Relaxed structures from a DFT study of Mn on In's site at the inversion domain boundary of the type IDB* on (10-10) in InN (P63mc)

They can include metastable forms and reference structures, such as a clean host or a free molecule. Learned potentials proposed many of the starting structures, and made any amorphous part.

A guest at one site (In143MnN144, charge -1, net moment 5 μB), relaxed in r2SCAN:
288
Lattice="10.6427 0 0 0 11.4441 0 0 0 36.9844" pbc="T T T"
In 0 0.015 0.979
In 3.544 0.015 0.98
In 7.098 0.015 0.98
N 0 3.565 0.97
N 3.54 3.56 0.978
N 7.102 3.56 0.978
In 0 5.734 0.98
In 3.543 5.73 0.984
In 7.099 5.73 0.984
N 0 9.286 0.969
N 3.546 9.286 0.97
N 7.096 9.286 0.97
N 1.773 0.707 1.989
N 5.321 0.704 1.99
N 8.869 0.707 1.989
In 1.76 2.88 2.033
In 5.321 2.876 2.004
In 8.882 2.88 2.033
N 1.771 6.425 2.001
N 5.321 6.425 1.993
N 8.87 6.425 2.001
In 1.772 8.595 2.004
In 5.321 8.595 1.996
In 8.87 8.595 2.004
In 5.321 0.019 4.046
In 5.321 5.73 4.048
N 1.773 9.307 4.04
N 5.321 9.288 4.041
N 8.869 9.307 4.04
In 1.751 0.045 4.056
In 8.891 0.045 4.056
N 1.713 3.538 4.079
N 8.929 3.538 4.079
N 5.321 3.561 4.05
In 1.758 5.7 4.055
In 8.884 5.7 4.055
In 3.518 2.877 5.049
In 7.124 2.877 5.049
In 3.541 8.591 5.049
In 7.101 8.591 5.049
N 3.548 0.706 5.06
N 7.094 0.706 5.06
N 0 0.785 5.056
Mn 0 2.863 5.051
N 0 6.446 5.061
N 3.541 6.423 5.058
N 7.101 6.423 5.058
In 0 8.602 5.052
N 0 3.547 7.03
In 0 0.043 7.081
In 3.545 0.016 7.11
In 7.097 0.016 7.11
N 3.547 3.571 7.107
N 7.095 3.571 7.107
In 0 5.701 7.095
In 3.544 5.733 7.113
In 7.098 5.733 7.113
N 0 9.314 7.101
N 3.547 9.294 7.103
N 7.095 9.294 7.103
N 1.772 0.687 8.104
N 5.321 0.684 8.107
N 8.869 0.687 8.104
In 1.749 2.896 8.067
In 5.321 2.891 8.091
In 8.893 2.896 8.067
N 1.766 6.412 8.099
N 5.321 6.411 8.105
N 8.876 6.412 8.099
In 1.766 8.619 8.09
In 5.321 8.617 8.094
In 8.876 8.619 8.09
In 1.772 0.673 10.254
In 5.321 0.667 10.261
In 8.87 0.673 10.254
N 1.772 2.878 10.251
N 5.321 2.873 10.262
N 8.87 2.877 10.251
In 1.771 6.387 10.252
In 5.321 6.389 10.26
In 8.871 6.387 10.252
N 1.773 8.594 10.26
N 5.321 8.597 10.263
N 8.869 8.594 10.26
In 0 3.549 11.238
In 3.543 3.549 11.238
In 7.098 3.549 11.238
In 0 9.274 11.243
In 3.545 9.273 11.244
In 7.097 9.273 11.244
N 0 5.715 11.267
N 3.546 5.715 11.266
N 7.096 5.715 11.266
N 0 11.439 11.266
N 3.545 11.438 11.267
N 7.097 11.438 11.267
In 0 0.699 13.308
In 3.546 0.699 13.308
In 7.096 0.699 13.308
N 0 2.867 13.308
N 3.546 2.867 13.307
N 7.095 2.867 13.307
In 0 6.42 13.308
In 3.546 6.42 13.308
In 7.096 6.42 13.308
N 0 8.588 13.31
N 3.547 8.588 13.31
N 7.095 8.588 13.31
N 1.773 0.005 14.334
N 5.321 0.005 14.333
N 8.869 0.005 14.334
In 1.773 3.555 14.323
In 5.321 3.554 14.322
In 8.869 3.555 14.323
N 1.773 5.727 14.334
N 5.321 5.727 14.333
N 8.869 5.727 14.334
In 1.773 9.277 14.325
In 5.321 9.277 14.324
In 8.869 9.277 14.325
In 1.773 0.697 16.378
In 5.321 0.697 16.377
In 8.869 0.697 16.378
N 1.773 2.868 16.381
N 5.321 2.868 16.38
N 8.869 2.868 16.381
In 1.773 6.418 16.378
In 5.321 6.418 16.377
In 8.869 6.418 16.378
N 1.773 8.589 16.382
N 5.321 8.589 16.382
N 8.869 8.589 16.382
N 0 0.006 17.408
N 3.547 0.006 17.407
N 7.095 0.006 17.407
In 0 3.557 17.401
In 3.547 3.557 17.4
In 7.094 3.557 17.4
N 0 5.728 17.408
N 3.547 5.728 17.407
N 7.094 5.728 17.407
In 0 9.279 17.402
In 3.547 9.279 17.401
In 7.095 9.279 17.401
In 0 0.696 19.453
In 3.547 0.696 19.453
In 7.095 0.696 19.453
N 0 2.867 19.455
N 3.547 2.867 19.454
N 7.095 2.867 19.454
In 0 6.418 19.453
In 3.547 6.418 19.453
In 7.095 6.418 19.453
N 0 8.589 19.455
N 3.547 8.589 19.455
N 7.095 8.589 19.455
N 1.773 0.006 20.481
N 5.321 0.006 20.481
N 8.868 0.006 20.481
In 1.773 3.557 20.476
In 5.321 3.557 20.476
In 8.868 3.557 20.476
N 1.773 5.728 20.481
N 5.321 5.728 20.481
N 8.868 5.728 20.481
In 1.773 9.279 20.476
In 5.321 9.279 20.476
In 8.868 9.279 20.476
In 1.773 0.693 22.53
In 5.321 0.693 22.53
In 8.868 0.693 22.53
N 1.773 2.865 22.528
N 5.321 2.865 22.528
N 8.868 2.865 22.528
In 1.773 6.415 22.53
In 5.321 6.415 22.53
In 8.868 6.415 22.53
N 1.773 8.587 22.528
N 5.321 8.587 22.528
N 8.868 8.587 22.528
In 0 3.559 23.546
In 3.547 3.559 23.546
In 7.095 3.559 23.546
In 0 9.281 23.546
In 3.547 9.281 23.546
In 7.095 9.281 23.546
N 0 0.005 23.554
N 3.547 0.005 23.554
N 7.095 0.005 23.554
N 0 5.727 23.554
N 3.547 5.727 23.554
N 7.095 5.727 23.554
In 0 0.688 25.613
In 3.547 0.688 25.613
In 7.095 0.688 25.613
N 0 2.854 25.595
N 3.547 2.853 25.595
N 7.095 2.853 25.595
In 0 6.41 25.613
In 3.547 6.41 25.613
In 7.095 6.41 25.613
N 0 8.575 25.595
N 3.547 8.575 25.595
N 7.095 8.575 25.595
N 1.773 0.012 26.604
N 5.321 0.012 26.603
N 8.868 0.012 26.604
In 1.773 3.527 26.6
In 5.321 3.527 26.6
In 8.868 3.527 26.6
N 1.773 5.734 26.604
N 5.321 5.734 26.604
N 8.868 5.734 26.604
In 1.773 9.249 26.599
In 5.321 9.249 26.599
In 8.868 9.249 26.599
In 1.773 0.028 28.769
In 5.321 0.028 28.768
In 8.868 0.028 28.769
N 1.774 3.542 28.759
N 5.321 3.542 28.758
N 8.868 3.542 28.759
In 1.773 5.75 28.769
In 5.321 5.75 28.769
In 8.868 5.75 28.769
N 1.773 9.264 28.758
N 5.321 9.264 28.758
N 8.868 9.264 28.758
N 0 0.703 29.766
N 3.547 0.703 29.766
N 7.095 0.703 29.766
In 0 2.868 29.756
In 3.547 2.868 29.757
In 7.094 2.868 29.757
N 0 6.425 29.767
N 3.547 6.425 29.767
N 7.094 6.425 29.767
In 0 8.59 29.756
In 3.547 8.59 29.756
In 7.095 8.59 29.756
In 0 0.001 31.822
In 3.548 0.001 31.822
In 7.094 0.001 31.822
N 0 3.555 31.808
N 3.548 3.555 31.809
N 7.094 3.555 31.809
In 0 5.722 31.823
In 3.548 5.722 31.824
In 7.094 5.722 31.824
N 0 9.277 31.807
N 3.547 9.277 31.808
N 7.094 9.277 31.808
N 1.773 0.696 32.832
N 5.321 0.696 32.833
N 8.868 0.696 32.832
In 1.773 2.868 32.839
In 5.321 2.868 32.842
In 8.868 2.868 32.839
N 1.773 6.418 32.834
N 5.321 6.418 32.836
N 8.868 6.418 32.834
In 1.773 8.59 32.838
In 5.321 8.59 32.839
In 8.868 8.59 32.838
In 1.774 0.008 34.89
In 5.321 0.008 34.892
In 8.868 0.008 34.89
N 1.773 3.558 34.882
N 5.321 3.557 34.886
N 8.869 3.558 34.882
In 1.773 5.728 34.892
In 5.321 5.727 34.895
In 8.868 5.728 34.892
N 1.774 9.281 34.88
N 5.321 9.28 34.882
N 8.868 9.281 34.88
N 0 0.699 35.903
N 3.547 0.699 35.905
N 7.095 0.699 35.905
In 0 2.871 35.919
In 3.545 2.871 35.922
In 7.097 2.871 35.922
N 0 6.422 35.906
N 3.546 6.421 35.909
N 7.095 6.421 35.909
In 0 8.593 35.914
In 3.547 8.592 35.914
In 7.095 8.592 35.914

A guest at one site (In143MnN144, charge -1, net moment 5 μB), relaxed in r2SCAN:
288
Lattice="10.6427 0 0 0 11.4441 0 0 0 36.9844" pbc="T T T"
In 0.023 0.023 1.006
In 3.525 0.023 1.006
In 7.095 0.015 0.98
N 0.007 3.568 0.975
N 3.541 3.568 0.975
N 7.095 3.569 0.968
In 0.007 5.739 0.98
In 3.54 5.739 0.98
In 7.095 5.739 0.976
N 0 9.293 0.969
N 3.547 9.293 0.969
N 7.095 9.288 0.968
N 5.322 0.709 1.989
N 8.868 0.709 1.989
In 1.774 2.844 2.012
In 5.319 2.877 1.994
In 8.871 2.877 1.994
N 1.774 6.45 1.992
N 5.321 6.43 1.991
N 8.87 6.43 1.991
In 1.774 8.63 2.022
In 5.319 8.602 1.995
In 8.872 8.602 1.995
N 1.774 0.683 2.07
Mn 1.774 0.012 4.04
In 5.293 0.023 4.045
In 8.898 0.023 4.045
N 1.774 3.591 4.039
N 5.315 3.568 4.042
N 8.875 3.568 4.042
In 5.315 5.74 4.044
In 8.876 5.74 4.044
In 1.774 5.751 4.041
N 5.322 9.293 4.039
N 8.868 9.293 4.039
N 1.774 9.375 4.041
N 0.064 0.677 5.016
N 3.484 0.677 5.016
N 7.095 0.7 5.049
In 0.016 2.836 5.038
In 3.532 2.836 5.038
In 7.095 2.866 5.045
In 0.023 8.625 5.037
In 3.525 8.625 5.037
In 7.095 8.598 5.049
N 0.001 6.447 5.059
N 3.547 6.447 5.059
N 7.095 6.428 5.059
In 0.014 0.02 7.071
In 3.534 0.02 7.071
In 7.095 0.016 7.102
N 0.002 3.571 7.092
N 3.546 3.571 7.093
N 7.095 3.571 7.101
In 0.001 5.736 7.101
In 3.546 5.736 7.101
In 7.095 5.735 7.11
N 0.001 9.297 7.104
N 3.547 9.297 7.104
N 7.095 9.294 7.105
N 1.774 0.688 8.102
N 5.313 0.683 8.094
N 8.877 0.683 8.094
In 1.774 2.893 8.091
In 5.317 2.889 8.086
In 8.874 2.889 8.086
N 1.774 6.41 8.104
N 5.32 6.41 8.104
N 8.871 6.41 8.104
In 1.774 8.619 8.093
In 5.318 8.619 8.092
In 8.873 8.619 8.092
In 5.319 0.661 10.249
In 8.872 0.661 10.249
In 1.774 0.662 10.252
N 1.774 2.871 10.261
N 5.321 2.87 10.257
N 8.87 2.87 10.257
In 1.774 6.386 10.258
In 5.321 6.387 10.258
In 8.869 6.387 10.258
N 1.774 8.592 10.264
N 5.321 8.593 10.262
N 8.869 8.593 10.262
In -0.001 3.546 11.244
In 3.548 3.546 11.244
In 7.095 3.544 11.24
In 0 9.27 11.246
In 3.548 9.27 11.246
In 7.095 9.27 11.245
N 0 5.712 11.268
N 3.548 5.712 11.268
N 7.095 5.711 11.266
N 0 11.435 11.266
N 3.548 11.435 11.266
N 7.095 11.436 11.262
In 0 0.695 13.309
In 3.548 0.695 13.309
In 7.095 0.695 13.306
N 0 2.863 13.31
N 3.548 2.863 13.31
N 7.095 2.863 13.307
In 0 6.417 13.31
In 3.548 6.417 13.31
In 7.095 6.417 13.309
N 0 8.585 13.311
N 3.548 8.585 13.311
N 7.095 8.585 13.31
N 1.774 0.002 14.334
N 5.322 0.002 14.334
N 8.868 0.002 14.334
In 1.774 3.552 14.326
In 5.322 3.552 14.325
In 8.869 3.552 14.325
N 1.774 5.724 14.335
N 5.322 5.724 14.335
N 8.869 5.724 14.335
In 1.774 9.274 14.327
In 5.322 9.274 14.326
In 8.869 9.274 14.326
In 1.774 0.694 16.379
In 5.322 0.694 16.378
In 8.869 0.694 16.378
N 1.774 2.865 16.382
N 5.322 2.865 16.382
N 8.869 2.865 16.382
In 1.774 6.416 16.38
In 5.322 6.416 16.379
In 8.869 6.416 16.379
N 1.774 8.587 16.383
N 5.322 8.587 16.383
N 8.869 8.587 16.383
N 0 0.004 17.408
N 3.548 0.004 17.408
N 7.095 0.004 17.408
In 0 3.555 17.403
In 3.548 3.555 17.403
In 7.095 3.555 17.403
N 0 5.726 17.408
N 3.548 5.726 17.408
N 7.095 5.726 17.408
In 0 9.277 17.403
In 3.548 9.277 17.403
In 7.095 9.277 17.403
In 0 0.694 19.454
In 3.548 0.694 19.454
In 7.095 0.694 19.454
N 0 2.865 19.455
N 3.548 2.865 19.455
N 7.095 2.865 19.456
In 0 6.416 19.455
In 3.548 6.416 19.455
In 7.095 6.416 19.455
N 0 8.587 19.456
N 3.548 8.587 19.456
N 7.095 8.587 19.456
N 1.774 0.005 20.481
N 5.322 0.005 20.481
N 8.869 0.005 20.481
In 1.774 3.556 20.478
In 5.322 3.556 20.478
In 8.869 3.556 20.478
N 1.774 5.727 20.481
N 5.322 5.727 20.481
N 8.869 5.727 20.481
In 1.774 9.278 20.478
In 5.322 9.278 20.478
In 8.869 9.278 20.478
In 1.774 0.692 22.532
In 5.322 0.692 22.532
In 8.869 0.692 22.532
N 1.774 2.864 22.528
N 5.322 2.864 22.529
N 8.869 2.864 22.529
In 1.774 6.414 22.532
In 5.322 6.414 22.532
In 8.869 6.414 22.532
N 1.774 8.586 22.529
N 5.322 8.586 22.529
N 8.869 8.586 22.529
In 0 3.558 23.548
In 3.548 3.558 23.548
In 7.095 3.558 23.548
In 0 9.28 23.548
In 3.548 9.28 23.548
In 7.095 9.28 23.548
N 0 0.004 23.555
N 3.548 0.004 23.555
N 7.095 0.004 23.555
N 0 5.726 23.554
N 3.548 5.726 23.554
N 7.095 5.726 23.554
In 0 0.687 25.615
In 3.548 0.687 25.615
In 7.095 0.687 25.615
N 0 2.853 25.596
N 3.548 2.853 25.596
N 7.095 2.853 25.596
In 0 6.409 25.614
In 3.548 6.409 25.614
In 7.095 6.409 25.614
N 0 8.575 25.596
N 3.548 8.575 25.596
N 7.095 8.575 25.596
N 1.774 0.012 26.605
N 5.322 0.012 26.605
N 8.869 0.012 26.605
In 1.774 3.526 26.601
In 5.322 3.526 26.602
In 8.869 3.526 26.602
N 1.774 5.734 26.604
N 5.322 5.734 26.604
N 8.869 5.734 26.604
In 1.774 9.249 26.601
In 5.322 9.249 26.601
In 8.869 9.249 26.602
In 1.774 0.028 28.771
In 5.322 0.028 28.771
In 8.869 0.028 28.771
N 1.774 3.543 28.759
N 5.322 3.543 28.76
N 8.869 3.543 28.76
In 1.774 5.75 28.77
In 5.322 5.75 28.77
In 8.869 5.75 28.77
N 1.774 9.265 28.759
N 5.322 9.265 28.759
N 8.869 9.265 28.759
N 0 0.704 29.768
N 3.548 0.704 29.768
N 7.095 0.704 29.769
In 0 2.869 29.758
In 3.548 2.869 29.758
In 7.095 2.869 29.759
N 0 6.426 29.766
N 3.548 6.426 29.766
N 7.095 6.426 29.767
In 0 8.592 29.757
In 3.548 8.592 29.757
In 7.095 8.592 29.758
In 0 0.004 31.826
In 3.547 0.004 31.826
In 7.095 0.004 31.828
N 0 3.557 31.809
N 3.547 3.557 31.809
N 7.095 3.557 31.81
In 0 5.725 31.823
In 3.548 5.725 31.823
In 7.095 5.725 31.824
N 0 9.28 31.808
N 3.548 9.28 31.808
N 7.095 9.279 31.809
N 1.774 0.699 32.837
N 5.321 0.699 32.838
N 8.87 0.699 32.838
In 1.774 2.87 32.84
In 5.321 2.87 32.841
In 8.87 2.87 32.841
N 1.774 6.422 32.833
N 5.321 6.421 32.834
N 8.869 6.421 32.834
In 1.774 8.594 32.839
In 5.321 8.594 32.839
In 8.87 8.594 32.839
In 1.774 0.013 34.899
In 5.317 0.011 34.899
In 8.874 0.011 34.899
N 1.774 3.563 34.882
N 5.319 3.562 34.884
N 8.871 3.562 34.884
In 1.774 5.734 34.891
In 5.32 5.733 34.892
In 8.871 5.733 34.892
N 1.774 9.285 34.881
N 5.32 9.284 34.881
N 8.87 9.284 34.881
N 0.002 0.702 35.918
N 3.546 0.702 35.918
N 7.095 0.703 35.906
In 0.003 2.872 35.919
In 3.545 2.872 35.919
In 7.095 2.873 35.912
N 0.001 6.427 35.906
N 3.547 6.427 35.906
N 7.095 6.426 35.904
In 0.002 8.599 35.917
In 3.546 8.599 35.917
In 7.095 8.597 35.911

A guest at one site (In143MnN144, charge -1, net moment 5 μB), relaxed in r2SCAN:
288
Lattice="10.6427 0 0 0 11.4441 0 0 0 36.9844" pbc="T T T"
Mn 0 0.012 0.966
In 3.519 0.025 0.972
In 7.125 0.025 0.972
N 0 3.593 0.967
N 3.542 3.57 0.969
N 7.102 3.57 0.969
In 3.541 5.741 0.97
In 7.102 5.741 0.97
In 0 5.752 0.967
N 3.549 9.295 0.966
N 7.095 9.295 0.966
N 0 9.375 0.967
N 1.711 0.681 1.946
N 8.932 0.681 1.946
N 5.322 0.704 1.977
In 1.759 2.842 1.973
In 8.885 2.842 1.973
In 5.322 2.872 1.979
N 5.322 6.431 1.986
N 1.774 6.45 1.987
N 8.87 6.45 1.987
In 1.751 8.631 1.97
In 5.322 8.605 1.981
In 8.892 8.631 1.97
In 1.761 0.023 3.994
In 5.322 0.019 4.023
In 8.883 0.023 3.994
N 1.772 3.567 4.026
N 5.322 3.567 4.034
N 8.871 3.567 4.026
In 1.773 5.739 4.023
In 5.322 5.738 4.031
In 8.871 5.739 4.023
N 1.774 9.293 4.036
N 5.322 9.29 4.036
N 8.87 9.293 4.036
N 3.541 0.699 5.047
N 7.103 0.699 5.047
In 0 2.87 5.04
In 3.543 2.866 5.035
In 7.1 2.866 5.035
In 0 8.595 5.04
In 3.544 8.594 5.039
In 7.099 8.594 5.039
N 0 0.704 5.056
N 0 6.425 5.057
N 3.546 6.425 5.057
N 7.097 6.425 5.057
In 0 0.011 7.098
In 3.545 0.011 7.096
In 7.098 0.011 7.096
N 0 3.569 7.1
N 3.547 3.567 7.096
N 7.096 3.567 7.096
In 0 5.733 7.104
In 3.547 5.732 7.104
In 7.096 5.732 7.104
N 0 9.289 7.102
N 3.548 9.289 7.1
N 7.096 9.289 7.1
N 1.774 0.682 8.104
N 5.322 0.681 8.099
N 8.869 0.682 8.104
In 1.774 2.889 8.091
In 5.322 2.888 8.088
In 8.869 2.889 8.091
N 1.774 6.405 8.106
N 5.322 6.405 8.104
N 8.869 6.405 8.106
In 1.774 8.613 8.093
In 5.322 8.613 8.092
In 8.869 8.613 8.093
In 1.774 0.662 10.258
In 5.322 0.662 10.255
In 8.869 0.662 10.258
N 1.774 2.87 10.26
N 5.322 2.87 10.258
N 8.869 2.87 10.26
In 1.774 6.385 10.26
In 5.322 6.385 10.259
In 8.869 6.385 10.26
N 1.774 8.592 10.262
N 5.322 8.592 10.261
N 8.869 8.592 10.262
In 0 3.545 11.246
In 3.549 3.545 11.246
In 7.095 3.545 11.246
In 0 9.268 11.248
In 3.548 9.268 11.247
In 7.095 9.268 11.247
N 0 5.711 11.269
N 3.548 5.711 11.268
N 7.095 5.711 11.268
N 0 11.434 11.268
N 3.549 11.434 11.267
N 7.095 11.434 11.267
In 0 0.695 13.313
In 3.548 0.695 13.312
In 7.095 0.695 13.312
N 0 2.863 13.31
N 3.548 2.863 13.31
N 7.095 2.863 13.31
In 0 6.417 13.313
In 3.548 6.417 13.313
In 7.095 6.417 13.313
N 0 8.585 13.311
N 3.548 8.585 13.311
N 7.095 8.585 13.311
N 1.774 0.001 14.336
N 5.322 0.001 14.336
N 8.869 0.001 14.336
In 1.774 3.551 14.328
In 5.322 3.551 14.329
In 8.869 3.551 14.328
N 1.774 5.723 14.336
N 5.322 5.723 14.336
N 8.869 5.723 14.336
In 1.774 9.273 14.329
In 5.322 9.273 14.329
In 8.869 9.273 14.329
In 1.774 0.693 16.382
In 5.322 0.693 16.382
In 8.869 0.693 16.382
N 1.774 2.864 16.383
N 5.322 2.864 16.383
N 8.869 2.864 16.383
In 1.774 6.415 16.383
In 5.322 6.415 16.383
In 8.869 6.415 16.383
N 1.774 8.586 16.384
N 5.322 8.586 16.384
N 8.869 8.586 16.384
N 0 0.003 17.409
N 3.548 0.003 17.409
N 7.095 0.003 17.409
In 0 3.554 17.406
In 3.548 3.554 17.406
In 7.095 3.554 17.406
N 0 5.725 17.409
N 3.548 5.725 17.409
N 7.095 5.725 17.409
In 0 9.276 17.406
In 3.548 9.276 17.406
In 7.095 9.276 17.406
In 0 0.693 19.458
In 3.548 0.693 19.458
In 7.095 0.693 19.458
N 0 2.864 19.456
N 3.548 2.864 19.456
N 7.095 2.864 19.456
In 0 6.415 19.458
In 3.548 6.415 19.458
In 7.095 6.415 19.458
N 0 8.587 19.457
N 3.548 8.586 19.457
N 7.095 8.586 19.457
N 1.774 0.004 20.482
N 5.322 0.004 20.482
N 8.869 0.004 20.482
In 1.774 3.554 20.481
In 5.322 3.554 20.481
In 8.869 3.554 20.481
N 1.774 5.725 20.482
N 5.322 5.725 20.482
N 8.869 5.725 20.482
In 1.774 9.277 20.481
In 5.322 9.277 20.482
In 8.869 9.277 20.481
In 1.774 0.691 22.535
In 5.322 0.691 22.536
In 8.869 0.691 22.535
N 1.774 2.862 22.53
N 5.322 2.862 22.53
N 8.869 2.862 22.53
In 1.774 6.413 22.535
In 5.322 6.413 22.535
In 8.869 6.413 22.535
N 1.774 8.585 22.529
N 5.322 8.585 22.529
N 8.869 8.585 22.529
N 0 0.002 23.555
N 3.548 0.002 23.556
N 7.095 0.002 23.556
In 0 3.556 23.551
In 3.548 3.556 23.551
In 7.095 3.556 23.551
N 0 5.724 23.555
N 3.548 5.724 23.555
N 7.095 5.724 23.555
In 0 9.278 23.551
In 3.548 9.278 23.551
In 7.095 9.278 23.551
In 0 0.685 25.618
In 3.548 0.685 25.618
In 7.095 0.685 25.618
N 0 2.851 25.597
N 3.548 2.851 25.597
N 7.095 2.851 25.597
In 0 6.408 25.617
In 3.548 6.407 25.618
In 7.095 6.407 25.618
N 0 8.573 25.597
N 3.548 8.573 25.597
N 7.095 8.573 25.597
N 1.774 0.01 26.606
N 5.322 0.011 26.607
N 8.869 0.01 26.606
In 1.774 3.524 26.605
In 5.322 3.524 26.606
In 8.869 3.524 26.605
N 1.774 5.732 26.604
N 5.322 5.731 26.605
N 8.869 5.732 26.604
In 1.774 9.247 26.604
In 5.322 9.247 26.605
In 8.869 9.247 26.604
In 1.774 0.028 28.775
In 5.322 0.028 28.776
In 8.869 0.028 28.775
N 1.774 3.543 28.761
N 5.322 3.542 28.762
N 8.869 3.543 28.761
In 1.774 5.75 28.772
In 5.322 5.75 28.773
In 8.869 5.75 28.772
N 1.774 9.265 28.76
N 5.322 9.265 28.761
N 8.869 9.265 28.76
N 0 0.704 29.769
N 3.547 0.704 29.77
N 7.096 0.704 29.77
In 0 2.869 29.762
In 3.547 2.869 29.762
In 7.096 2.869 29.762
N 0 6.427 29.766
N 3.548 6.427 29.766
N 7.096 6.427 29.766
In 0 8.593 29.761
In 3.547 8.592 29.761
In 7.096 8.592 29.761
In 0 0.008 31.832
In 3.543 0.006 31.832
In 7.1 0.006 31.832
N 0 3.561 31.81
N 3.546 3.56 31.811
N 7.098 3.56 31.811
In 0 5.728 31.825
In 3.546 5.727 31.826
In 7.097 5.727 31.826
N 0 9.283 31.808
N 3.547 9.282 31.809
N 7.097 9.282 31.809
N 1.772 0.701 32.844
N 5.322 0.702 32.833
N 8.871 0.701 32.844
In 1.771 2.872 32.846
In 5.322 2.873 32.838
In 8.872 2.872 32.846
N 1.774 6.426 32.833
N 5.322 6.425 32.831
N 8.87 6.426 32.833
In 1.772 8.599 32.843
In 5.322 8.597 32.837
In 8.871 8.599 32.843
In 1.751 0.022 34.918
In 5.322 0.015 34.893
In 8.892 0.022 34.918
N 1.767 3.568 34.887
N 5.322 3.569 34.88
N 8.876 3.568 34.887
In 1.767 5.739 34.892
In 5.322 5.739 34.889
In 8.876 5.739 34.892
N 1.774 9.293 34.88
N 5.322 9.288 34.879
N 8.87 9.293 34.88
N 3.548 0.71 35.901
N 7.095 0.71 35.901
In 0 2.845 35.925
In 3.546 2.878 35.907
In 7.097 2.878 35.907
N 3.547 6.431 35.902
N 7.096 6.431 35.902
N 0 6.451 35.903
In 0 8.631 35.934
In 3.545 8.604 35.907
In 7.098 8.604 35.907
N 0 0.684 35.979
